Relaxed crystal structures

Ca2TiO4 (Pbca), relaxed in PBEsol:
{"group": "Pbca", "cell": {"a": 5.4, "b": 5.388, "c": 11.785}, "sites": [["Ca", "8c", 0.0123, 0.0331, 0.3512], ["Ti", "4a", 0, 0, 0], ["O", "8c", 0.2102, 0.2902, 0.0199], ["O", "8c", -0.0599, -0.0172, 0.1639]]}

Ca2TiO4 (Pmc21), relaxed in r2SCAN:
{"group": "Pmc2_1", "cell": {"a": 12.066, "b": 5.363, "c": 5.382}, "sites": [["Ca", "2a", 0, 0.7463, 0.465], ["Ca", "4c", 0.3083, 0.7384, 0.536], ["Ca", "2b", 0.5, 0.7726, 0.0455], ["Ti", "4c", 0.1606, 0.7515, 0.0042], ["O", "2a", 0, 0.8175, 0.0162], ["O", "4c", 0.1798, 0.9539, 0.2961], ["O", "4c", 0.1383, 0.5443, 0.7054], ["O", "4c", 0.3196, 0.6933, 0.9835], ["O", "2b", 0.5, 0.796, 0.4878]]}

Sr2TiO4 (P4/mmm), relaxed in r2SCAN:
{"group": "P4/mmm", "cell": {"a": 3.872, "c": 12.773}, "sites": [["Sr", "1c", 0.5, 0.5, 0], ["Sr", "2h", 0.5, 0.5, 0.298], ["Sr", "1b", 0, 0, 0.5], ["Ti", "2g", 0, 0, 0.1557], ["O", "1a", 0, 0, 0], ["O", "4i", 0, 0.5, 0.1541], ["O", "2g", 0, 0, 0.3092], ["O", "1d", 0.5, 0.5, 0.5]]}

Ca2TiO4 (P42/ncm), relaxed in r2SCAN:
{"group": "P4_2/ncm", "origin": 2, "cell": {"a": 5.458, "c": 11.648}, "sites": [["Ca", "8i", -0.0165, -0.0165, 0.3535], ["Ti", "4d", 0, 0, 0], ["O", "4e", 0.25, 0.25, -0.0293], ["O", "4a", 0.75, 0.25, 0], ["O", "8i", 0.0471, 0.0471, 0.1651]]}

Ca2TiO4 (P21/c), relaxed in r2SCAN:
{"group": "P2_1/c", "cell": {"a": 5.413, "b": 5.413, "c": 11.851, "beta": 90.2}, "sites": [["Ca", "4e", 0.019, 0.0205, 0.3516], ["Ca", "4e", 0.4882, 0.4895, 0.3521], ["Ti", "2a", 0, 0, 0], ["Ti", "2d", 0.5, 0.5, 0], ["O", "4e", 0.2169, 0.2833, 0.023], ["O", "4e", 0.2845, 0.7845, 0.0001], ["O", "4e", -0.0363, -0.0408, 0.1641], ["O", "4e", 0.5422, 0.537, 0.1641]]}
